Relaxed structures from a DFT study of Mo (Im-3m)

They can include metastable forms and reference structures, such as a clean host or a free molecule. Learned potentials proposed many of the starting structures, and made any amorphous part.

A crystal (Mo), relaxed in rev-vdW-DF2:
1
Lattice="-1.5744 1.5744 1.5744 1.5744 -1.5744 1.5744 1.5744 1.5744 -1.5744" pbc="T T T"
Mo 0 0 0

A crystal (Mo), relaxed in r2SCAN+rVV10:
1
Lattice="-1.572 1.572 1.572 1.572 -1.572 1.572 1.572 1.572 -1.572" pbc="T T T"
Mo 0 0 0

A crystal (Mo), relaxed in optB88-vdW:
1
Lattice="-1.5808 1.5808 1.5808 1.5808 -1.5808 1.5808 1.5808 1.5808 -1.5808" pbc="T T T"
Mo 0 0 0

A crystal (Mo), relaxed in RPBE:
1
Lattice="-1.5877 1.5877 1.5877 1.5877 -1.5877 1.5877 1.5877 1.5877 -1.5877" pbc="T T T"
Mo 0 0 0
